Relaxed point defects in Hf2OsAl3 (P63/mmc)

Each is one defect in a periodic cell, named by the atoms that it adds and removes. Nearby atoms may have rearranged, and its site needn't be the most stable one. Unless it was free, the lattice is the bulk crystal's, which may come from another functional.

One Hf vacancy (Al24Hf15Os8), relaxed in r2SCAN:
47
Lattice="-5.214 0 8.4937 -5.214 0 -8.4937 5.214 -9.0308 0" pbc="T T T"
Al -1.31 -8.314 -6.384
Al -2.637 -6.015 -6.39
Al -3.921 -3.76 -6.33
Al -5.214 -1.518 -6.322
Hf 0 -6.035 -4.721
Hf -2.601 -1.5 -4.723
Os -2.6 -4.529 -4.266
Os 0 -9.02 -4.244
Hf -2.604 -7.513 -3.778
Hf -5.214 -3.029 -3.749
Al -1.305 -5.282 -2.158
Al 1.305 -5.282 -2.158
Al -2.616 -3.013 -2.16
Al -1.309 -0.747 -2.158
Al 0 -7.531 -2.112
Al -3.904 -5.269 -2.105
Al -6.512 -0.753 -2.114
Al -3.916 -0.753 -2.114
Hf -2.711 -7.467 -0.461
Hf 2.711 -7.467 -0.461
Hf -5.214 -3.134 -0.467
Hf 0 -3.013 -0.516
Os -2.481 -4.445 -0.015
Os 2.481 -4.445 -0.015
Os 0 -0.15 -0.014
Os -5.214 -0.001 0.001
Hf 0 -6.045 0.489
Hf -7.81 -1.495 0.484
Hf -2.618 -1.495 0.484
Al -3.904 -8.314 2.109
Al -1.307 -8.279 2.114
Al 1.307 -8.279 2.114
Al -2.577 -6.015 2.103
Al -6.543 -3.745 2.099
Al -3.885 -3.745 2.099
Al -5.214 -1.507 2.113
Al -1.293 -3.76 2.163
Hf 0 -6.039 3.788
Hf -2.613 -1.5 3.771
Os 0 -9.022 4.234
Os -2.614 -4.529 4.228
Hf -2.61 -7.513 4.716
Hf -5.214 -3.033 4.679
Al -2.598 -3.013 6.333
Al -3.905 -0.747 6.335
Al 0 -7.534 6.395
Al -1.31 -5.269 6.389

One Os vacancy (Al24Hf16Os7, net moment 1.2 μB), relaxed in r2SCAN:
47
Lattice="-5.214 0 8.4937 -5.214 0 -8.4937 5.214 -9.0308 0" pbc="T T T"
Al -5.214 -1.507 -6.457
Al -1.312 -8.273 -6.423
Al -2.602 -6.023 -6.36
Al -3.909 -3.753 -6.38
Hf 0 -6.048 -4.756
Hf -2.635 -1.497 -4.748
Os -5.214 -0.024 -4.29
Os -2.64 -4.515 -4.247
Hf -5.214 -3.014 -3.79
Hf -2.635 -7.534 -3.746
Al 0 -7.53 -2.153
Al -3.909 -5.278 -2.114
Al -1.302 -5.27 -2.142
Al 1.302 -5.27 -2.142
Al -2.602 -3.008 -2.134
Al -1.312 -0.757 -2.07
Al -6.519 -0.745 -2.144
Al -3.909 -0.745 -2.144
Hf -2.559 -7.504 -0.477
Hf 2.559 -7.504 -0.477
Hf 0 -3.06 -0.485
Hf -5.214 -3.004 -0.501
Os -2.607 -4.515 0
Os 2.607 -4.515 0
Os -5.214 0 0
Hf -5.214 -5.97 0.485
Hf 0 -6.027 0.501
Hf -7.773 -1.527 0.477
Hf -2.655 -1.527 0.477
Al -3.902 -8.273 2.07
Al -1.305 -8.286 2.144
Al 1.305 -8.286 2.144
Al -2.612 -6.023 2.134
Al -6.516 -3.761 2.142
Al -3.912 -3.761 2.142
Al -1.305 -3.753 2.114
Al -5.214 -1.5 2.153
Hf -2.579 -1.497 3.746
Hf 0 -6.017 3.79
Os -2.574 -4.515 4.247
Os 0 -9.007 4.29
Hf -2.579 -7.534 4.748
Hf -5.214 -2.983 4.756
Al -1.305 -5.278 6.38
Al -2.612 -3.008 6.36
Al -3.902 -0.757 6.423
Al 0 -7.524 6.457

One Al vacancy (Al23Hf16Os8), relaxed in r2SCAN:
47
Lattice="-5.214 0 8.4937 -5.214 0 -8.4937 5.214 -9.0308 0" pbc="T T T"
Al -1.298 -8.28 -6.37
Al -2.607 -6.022 -6.37
Al -3.919 -3.766 -6.37
Al -5.22 -1.512 -6.37
Hf -0.014 -6.024 -4.708
Hf -2.607 -1.483 -4.721
Os -2.607 -4.51 -4.249
Os -5.218 0 -4.247
Hf -2.607 -7.537 -3.778
Hf -5.22 -3.011 -3.788
Al 0 -7.53 -2.123
Al -3.911 -5.268 -2.13
Al -1.303 -5.268 -2.13
Al 1.303 -5.268 -2.117
Al -2.607 -3.009 -2.125
Al -6.516 -0.751 -2.12
Al -3.912 -0.751 -2.127
Al -1.302 -0.751 -2.127
Hf 2.607 -7.537 -0.469
Hf -5.208 -3.011 -0.459
Hf -0.006 -3.011 -0.459
Hf -2.607 -7.471 -0.443
Os -7.821 -4.51 0.002
Os -2.607 -4.513 -0.044
Os -5.21 0 0
Os -0.004 0 0
Hf -5.228 -6.024 0.461
Hf 0.014 -6.024 0.461
Hf -7.821 -1.483 0.474
Hf -2.607 -1.519 0.485
Al 1.298 -8.28 2.123
Al -3.9 -8.188 2.123
Al -1.313 -8.188 2.123
Al -3.878 -3.96 2.123
Al -1.336 -3.96 2.123
Al -6.509 -3.766 2.123
Al -5.208 -1.512 2.123
Hf 0.014 -6.024 3.786
Hf -2.607 -1.519 3.762
Os -5.21 0 4.246
Os -2.607 -4.513 4.29
Hf -2.607 -7.471 4.69
Hf -5.208 -3.011 4.706
Al 0 -7.53 6.37
Al -1.303 -5.268 6.377
Al -2.607 -3.009 6.372
Al -3.912 -0.751 6.373
